Relaxed structures: Fm-3m NaF(100) on Fm-3m SrO(100)

5 cells of NaF(100) on 4 of SrO(100), with [031] along [011]; the film is strained by +1.3% and +1.3% in the plane and −0.2% along its normal. The learned potential PET-MAD placed the film on the substrate, for up to three pairs of terminations. DFT then relaxed up to 6 Å on each side of the interface, with the rest of the substrate held and the rest of the film rigid, and the same atoms of each slab alone.

The interface (40 F, 40 Na, 28 O and 28 Sr atoms), relaxed in r2SCAN+rVV10:
136
Lattice="7.2816 0 0 0 7.2816 0 0 0 48" pbc="T T F"
Sr 0 0 6.912
Sr 3.64 0 6.912
Sr 0 3.641 6.912
Sr 3.64 3.641 6.912
O 1.819 1.816 6.983
O 5.46 1.816 6.983
O 1.819 5.457 6.983
O 5.46 5.457 6.983
O 3.639 0.001 9.463
O 7.28 0.001 9.463
Sr 1.821 1.822 9.462
Sr 5.462 1.822 9.462
O 3.639 3.642 9.463
O 7.28 3.642 9.463
Sr 1.821 5.463 9.462
Sr 5.462 5.463 9.462
Sr 0 0 12.043
Sr 3.641 0 12.043
O 1.82 1.82 12.043
O 5.461 1.82 12.043
Sr 0 3.641 12.043
Sr 3.641 3.641 12.043
O 1.82 5.461 12.043
O 5.461 5.461 12.043
O 0 0 14.618
O 3.641 0 14.618
Sr 1.82 1.82 14.618
Sr 5.461 1.82 14.618
O 0 3.641 14.618
O 3.641 3.641 14.618
Sr 1.82 5.461 14.618
Sr 5.461 5.461 14.618
Sr 0 0 17.192
Sr 3.641 0 17.192
O 1.82 1.82 17.192
O 5.461 1.82 17.192
Sr 0 3.641 17.192
Sr 3.641 3.641 17.192
O 1.82 5.461 17.192
O 5.461 5.461 17.192
O 3.641 0.014 19.778
Sr 1.82 1.817 19.767
Sr 5.459 1.819 19.761
O 0 3.626 19.788
O 3.626 3.642 19.785
Sr 1.822 5.462 19.761
Sr 5.461 5.463 19.762
O 0.014 7.281 19.782
O 5.476 5.472 22.221
Sr 3.696 0.066 22.314
O 1.808 1.814 22.32
O 5.444 1.833 22.261
Sr 7.223 3.568 22.309
Sr 3.574 3.697 22.311
O 1.841 5.47 22.264
Sr 0.067 7.219 22.313
Na 1.738 1.732 24.816
F 3.845 0.837 25.017
F 2.586 3.823 25.042
F 0.848 6.888 25.037
F 6.913 2.575 25.061
Na 3.107 5.969 25.135
Na 5.978 0.247 25.176
Na 4.75 3.087 25.168
Na 0.274 4.736 25.206
F 5.334 5.316 25.3
F 6.061 0.278 27.413
Na 3.858 0.945 27.383
F 1.726 1.704 27.367
Na 6.864 2.448 27.385
F 4.655 3.105 27.415
Na 2.472 3.845 27.377
F 0.299 4.644 27.425
F 3.126 6.052 27.402
Na 0.969 6.851 27.387
Na 5.342 5.332 27.469
Na 6.08 0.256 29.689
F 3.892 0.96 29.684
Na 1.72 1.703 29.682
F 6.826 2.436 29.684
Na 4.637 3.139 29.69
F 2.456 3.876 29.682
Na 0.274 4.62 29.691
F 5.355 5.339 29.703
Na 3.159 6.063 29.687
F 0.981 6.81 29.685
F 6.086 0.244 31.969
Na 3.901 0.972 31.969
F 1.717 1.7 31.969
Na 6.814 2.428 31.969
F 4.63 3.157 31.969
Na 2.445 3.885 31.969
F 0.261 4.613 31.969
Na 5.358 5.341 31.969
F 3.173 6.069 31.969
Na 0.989 6.797 31.969
Na 6.086 0.244 34.237
F 3.901 0.972 34.237
Na 1.717 1.7 34.237
F 6.814 2.428 34.237
Na 4.63 3.157 34.237
F 2.445 3.885 34.237
Na 0.261 4.613 34.237
F 5.358 5.341 34.237
Na 3.173 6.069 34.237
F 0.989 6.797 34.237
F 6.086 0.244 36.505
Na 3.901 0.972 36.505
F 1.717 1.7 36.505
Na 6.814 2.428 36.505
F 4.63 3.157 36.505
Na 2.445 3.885 36.505
F 0.261 4.613 36.505
Na 5.358 5.341 36.505
F 3.173 6.069 36.505
Na 0.989 6.797 36.505
Na 6.092 0.248 38.79
F 3.908 0.976 38.785
Na 1.723 1.704 38.79
F 6.82 2.433 38.785
Na 4.636 3.16 38.79
F 2.451 3.889 38.785
Na 0.267 4.617 38.79
F 5.364 5.345 38.785
Na 3.18 6.073 38.79
F 0.995 6.801 38.785
F 6.087 0.244 41.089
Na 3.902 0.971 41.056
F 1.718 1.7 41.089
Na 6.815 2.427 41.056
F 4.631 3.157 41.089
Na 2.446 3.884 41.056
F 0.262 4.613 41.089
Na 5.358 5.34 41.056
F 3.174 6.069 41.089
Na 0.989 6.796 41.056

The strained slab of Fm-3m NaF(100) alone (40 F and 40 Na atoms), relaxed in r2SCAN+rVV10:
80
Lattice="7.2816 0 0 0 7.2816 0 0 0 30.24" pbc="T T F"
F 3.9 0.974 7.143
F 6.812 2.43 7.142
F 2.443 3.886 7.143
F 5.355 5.343 7.144
F 0.986 6.799 7.143
Na 6.083 0.246 7.159
Na 1.713 1.701 7.159
Na 4.627 3.158 7.159
Na 0.259 4.615 7.16
Na 3.171 6.073 7.16
F 6.084 0.245 9.433
Na 3.9 0.973 9.431
F 1.715 1.701 9.433
Na 6.812 2.429 9.429
F 4.628 3.157 9.434
Na 2.445 3.882 9.429
F 0.259 4.614 9.434
Na 5.356 5.342 9.431
F 3.171 6.071 9.433
Na 0.987 6.797 9.431
Na 6.083 0.243 11.714
F 3.9 0.972 11.714
Na 1.715 1.699 11.714
F 6.813 2.428 11.714
Na 4.628 3.156 11.715
F 2.444 3.884 11.713
Na 0.26 4.612 11.714
F 5.356 5.341 11.714
Na 3.171 6.068 11.713
F 0.987 6.797 11.714
F 6.085 0.243 13.994
Na 3.901 0.971 13.994
F 1.716 1.7 13.994
Na 6.813 2.428 13.994
F 4.629 3.156 13.994
Na 2.444 3.884 13.994
F 0.26 4.612 13.994
Na 5.357 5.34 13.994
F 3.172 6.069 13.994
Na 0.988 6.797 13.994
Na 6.085 0.243 16.262
F 3.901 0.971 16.262
Na 1.716 1.7 16.262
F 6.813 2.428 16.262
Na 4.629 3.156 16.262
F 2.444 3.884 16.262
Na 0.26 4.612 16.262
F 5.357 5.34 16.262
Na 3.172 6.069 16.262
F 0.988 6.797 16.262
F 6.085 0.243 18.53
Na 3.901 0.971 18.53
F 1.716 1.7 18.53
Na 6.813 2.428 18.53
F 4.629 3.156 18.53
Na 2.444 3.884 18.53
F 0.26 4.612 18.53
Na 5.357 5.34 18.53
F 3.172 6.069 18.53
Na 0.988 6.797 18.53
Na 6.091 0.247 20.814
F 3.907 0.976 20.809
Na 1.722 1.703 20.814
F 6.819 2.432 20.809
Na 4.635 3.16 20.814
F 2.45 3.888 20.809
Na 0.266 4.616 20.814
F 5.363 5.345 20.809
Na 3.179 6.072 20.814
F 0.994 6.801 20.809
F 6.086 0.243 23.113
Na 3.901 0.97 23.08
F 1.717 1.7 23.113
Na 6.814 2.427 23.08
F 4.63 3.156 23.113
Na 2.445 3.883 23.08
F 0.261 4.612 23.113
Na 5.357 5.339 23.08
F 3.173 6.069 23.113
Na 0.989 6.796 23.08
